Relaxed structures: Fm-3m PbSe(110) on Pnma GdAlO3(001)

3 cells of PbSe(110) on 2 of GdAlO3(001), with [1-1-2] along [010]; the film is strained by −0.8% and −1.6% in the plane and +1.1% along its normal. The learned potential PET-MAD placed the film on the substrate, for up to three pairs of terminations. DFT then relaxed up to 6 Å on each side of the interface, with the rest of the substrate held and the rest of the film rigid, and the same atoms of each slab alone.

The strained slab of Fm-3m PbSe(110) alone (33 Pb and 33 Se atoms), relaxed in r2SCAN+rVV10:
66
Lattice="0 7.4027 0 -10.5563 0 0 0 0 35.84" pbc="T T F"
Se -5.152 4.434 7.049
Se -8.67 6.902 7.05
Se -1.633 1.967 7.051
Pb -6.795 2.119 7.109
Pb -10.313 4.587 7.109
Pb -3.276 7.055 7.109
Pb -10.39 0.785 9.01
Se -5.125 0.762 9.041
Se -8.643 3.229 9.041
Pb -3.354 3.254 9.009
Pb -6.872 5.721 9.009
Se -1.605 5.697 9.041
Pb -6.861 2.029 11.445
Se -1.625 1.972 11.43
Se -5.145 4.439 11.43
Pb -10.38 4.497 11.445
Se -8.663 6.906 11.43
Pb -3.342 6.964 11.445
Pb -10.405 0.761 13.532
Se -5.127 0.761 13.532
Se -8.645 3.229 13.532
Pb -3.367 3.229 13.532
Pb -6.886 5.696 13.532
Se -1.608 5.696 13.532
Pb -6.886 1.995 15.73
Se -1.608 1.995 15.73
Pb -10.405 4.462 15.73
Se -5.127 4.462 15.73
Se -8.645 6.93 15.73
Pb -3.367 6.93 15.73
Pb -10.405 0.761 17.927
Se -5.127 0.761 17.927
Se -8.645 3.229 17.927
Pb -3.367 3.229 17.927
Pb -6.886 5.696 17.927
Se -1.608 5.696 17.927
Pb -6.886 1.995 20.125
Se -1.608 1.995 20.125
Pb -10.405 4.462 20.125
Se -5.127 4.462 20.125
Se -8.645 6.93 20.125
Pb -3.367 6.93 20.125
Pb -10.405 0.761 22.323
Se -5.127 0.761 22.323
Se -8.645 3.229 22.323
Pb -3.367 3.229 22.323
Pb -6.886 5.696 22.323
Se -1.608 5.696 22.323
Pb -6.882 2.004 24.429
Se -1.614 1.99 24.419
Pb -10.4 4.472 24.429
Se -5.133 4.458 24.419
Se -8.652 6.925 24.419
Pb -3.363 6.939 24.429
Se -5.13 0.75 26.834
Pb -10.407 0.77 26.837
Se -8.648 3.217 26.834
Pb -3.369 3.238 26.837
Pb -6.888 5.706 26.837
Se -1.611 5.685 26.834
Se -1.655 1.94 28.801
Pb -6.788 2.127 28.785
Se -5.173 4.407 28.801
Pb -10.307 4.595 28.785
Se -8.692 6.875 28.801
Pb -3.27 7.062 28.785

The interface (28 Al, 28 Gd, 84 O, 33 Pb and 33 Se atoms), relaxed in r2SCAN+rVV10:
206
Lattice="0 7.4027 0 -10.5563 0 0 0 0 56" pbc="T T F"
O -7.179 0.113 7.35
O -1.9 0.113 7.35
O -8.866 3.63 7.421
O -3.587 3.63 7.421
O -10.421 5.649 7.939
O -5.143 5.649 7.939
Gd -7.825 1.985 8.318
Gd -2.547 1.985 8.318
Gd -8.101 5.678 8.258
Gd -2.823 5.678 8.258
Al -10.371 3.82 8.411
Al -5.092 3.82 8.411
Al -5.619 7.352 8.38
Al -0.341 7.352 8.38
O -5.385 1.842 8.544
O -0.107 1.842 8.544
O -6.785 4.01 9.298
O -1.507 4.01 9.298
O -6.696 6.978 9.734
O -1.418 6.978 9.734
O -9.359 7.168 9.726
O -4.081 7.168 9.726
O -9.482 3.962 9.991
O -4.204 3.962 9.991
O -7.998 1.867 10.546
O -2.72 1.867 10.546
Gd -5.471 5.562 10.94
Gd -0.193 5.562 10.94
Gd -10.332 1.841 10.989
Gd -5.053 1.841 10.989
Al -7.912 3.71 10.981
Al -2.634 3.71 10.981
Al -7.915 7.399 10.989
Al -2.637 7.399 10.989
O -7.837 5.529 11.432
O -2.559 5.529 11.432
O -6.362 3.397 12.028
O -1.084 3.397 12.028
O -6.43 0.362 12.141
O -1.152 0.362 12.141
O -9.069 0.312 12.433
O -3.791 0.312 12.433
O -9.002 3.372 12.509
O -3.724 3.372 12.509
O -10.475 5.552 13.177
O -5.196 5.552 13.177
Gd -7.702 1.851 13.525
Gd -2.424 1.851 13.525
Al -5.278 0 13.574
Al 0 0 13.574
Al -5.278 3.701 13.574
Al 0 3.701 13.574
Gd -8.133 5.552 13.624
Gd -2.854 5.552 13.624
O -5.36 1.851 13.971
O -0.082 1.851 13.971
O -6.787 4.001 14.692
O -1.509 4.001 14.692
O -6.787 7.103 14.692
O -1.509 7.103 14.692
O -9.426 4.001 15.063
O -4.148 4.001 15.063
O -9.426 7.103 15.063
O -4.148 7.103 15.063
O -7.999 1.851 15.785
O -2.721 1.851 15.785
Gd -5.494 5.552 16.132
Gd -0.215 5.552 16.132
Al -7.917 0 16.181
Al -2.639 0 16.181
Gd -10.341 1.851 16.231
Gd -5.063 1.851 16.231
Al -7.917 3.701 16.181
Al -2.639 3.701 16.181
O -7.836 5.552 16.578
O -2.557 5.552 16.578
O -6.408 0.3 17.299
O -1.13 0.3 17.299
O -6.408 3.401 17.299
O -1.13 3.401 17.299
O -9.047 0.3 17.671
O -3.769 0.3 17.671
O -9.047 3.401 17.671
O -3.769 3.401 17.671
O -10.475 5.552 18.392
O -5.196 5.552 18.392
Gd -7.702 1.851 18.739
Gd -2.424 1.851 18.739
Al -5.278 0 18.789
Al 0 0 18.789
Al -5.278 3.701 18.789
Al 0 3.701 18.789
Gd -8.133 5.552 18.838
Gd -2.854 5.552 18.838
O -5.36 1.851 19.186
O -0.082 1.851 19.186
O -6.801 3.97 19.864
O -1.534 4.032 19.907
O -6.725 7.136 19.963
O -1.454 7.107 20.009
O -4.088 7.047 20.2
O -9.392 7.091 20.197
O -9.46 3.979 20.297
O -4.178 3.986 20.346
O -7.972 1.855 21.012
O -2.709 1.875 21.028
Al -7.934 0.005 21.378
Gd -10.397 1.789 21.445
Gd -5.179 1.888 21.435
Al -7.925 3.687 21.363
Al -2.652 3.719 21.423
Gd -5.457 5.579 21.412
Gd -0.185 5.578 21.416
Al -2.679 7.385 21.414
O -7.853 5.54 21.65
O -2.601 5.538 21.91
O -1.13 3.409 22.437
O -6.377 3.52 22.441
O -3.96 0.404 22.622
O -9.216 0.245 22.651
O -6.581 0.207 22.723
O -1.27 0.214 22.767
O -9.062 3.445 22.931
O -3.795 3.44 23.156
O -10.441 5.505 23.802
O -5.286 5.618 23.811
Al -0.116 3.616 23.892
Gd -7.912 5.499 23.876
Al -5.075 0.106 23.967
Gd -2.436 1.76 23.995
Al -5.493 3.633 24.093
Al -10.262 7.388 24.105
Gd -7.873 1.826 24.175
O -10.505 1.806 24.347
Gd -2.789 5.461 24.272
O -5.539 1.794 24.447
O -7.089 3.85 24.949
O -3.611 0.023 25.065
O -1.517 3.748 25.068
O -8.667 7.177 25.09
Se -4.527 4.323 26.735
Se -1.054 6.875 26.71
Pb -10.369 4.339 26.852
Pb -6.878 6.946 26.941
Pb -3.184 1.776 27.114
Se -8.22 1.972 27.199
Pb -2.991 5.621 28.835
Pb -6.427 3.269 28.93
Se -4.814 0.639 29.036
Pb -10.052 0.663 28.981
Se -1.227 3.157 28.994
Se -8.288 5.614 28.987
Se -8.205 1.951 31.243
Pb -3.028 1.914 31.32
Pb -10.058 4.397 31.288
Se -4.642 4.44 31.267
Se -1.221 6.844 31.299
Pb -6.564 6.85 31.287
Pb -10.001 0.698 33.41
Se -4.723 0.698 33.41
Pb -6.482 3.166 33.41
Se -1.204 3.166 33.41
Se -8.241 5.633 33.41
Pb -2.963 5.633 33.41
Se -8.241 1.932 35.608
Pb -2.963 1.932 35.608
Pb -10.001 4.399 35.608
Se -4.723 4.399 35.608
Pb -6.482 6.867 35.608
Se -1.204 6.867 35.608
Pb -10.001 0.698 37.805
Se -4.723 0.698 37.805
Pb -6.482 3.166 37.805
Se -1.204 3.166 37.805
Se -8.241 5.633 37.805
Pb -2.963 5.633 37.805
Se -8.241 1.932 40.003
Pb -2.963 1.932 40.003
Pb -10.001 4.399 40.003
Se -4.723 4.399 40.003
Pb -6.482 6.867 40.003
Se -1.204 6.867 40.003
Pb -10.001 0.698 42.201
Se -4.723 0.698 42.201
Pb -6.482 3.166 42.201
Se -1.204 3.166 42.201
Se -8.241 5.633 42.201
Pb -2.963 5.633 42.201
Se -8.235 1.927 44.297
Pb -2.968 1.941 44.307
Pb -10.005 4.409 44.307
Se -4.716 4.394 44.297
Pb -6.486 6.876 44.307
Se -1.198 6.862 44.297
Pb -9.999 0.707 46.715
Se -4.72 0.687 46.712
Pb -6.48 3.175 46.715
Se -1.201 3.154 46.712
Se -8.238 5.622 46.712
Pb -2.961 5.643 46.715
Se -8.194 1.876 48.679
Pb -3.061 2.064 48.663
Se -4.676 4.344 48.679
Pb -10.098 4.532 48.663
Se -1.157 6.812 48.679
Pb -6.579 6.999 48.663
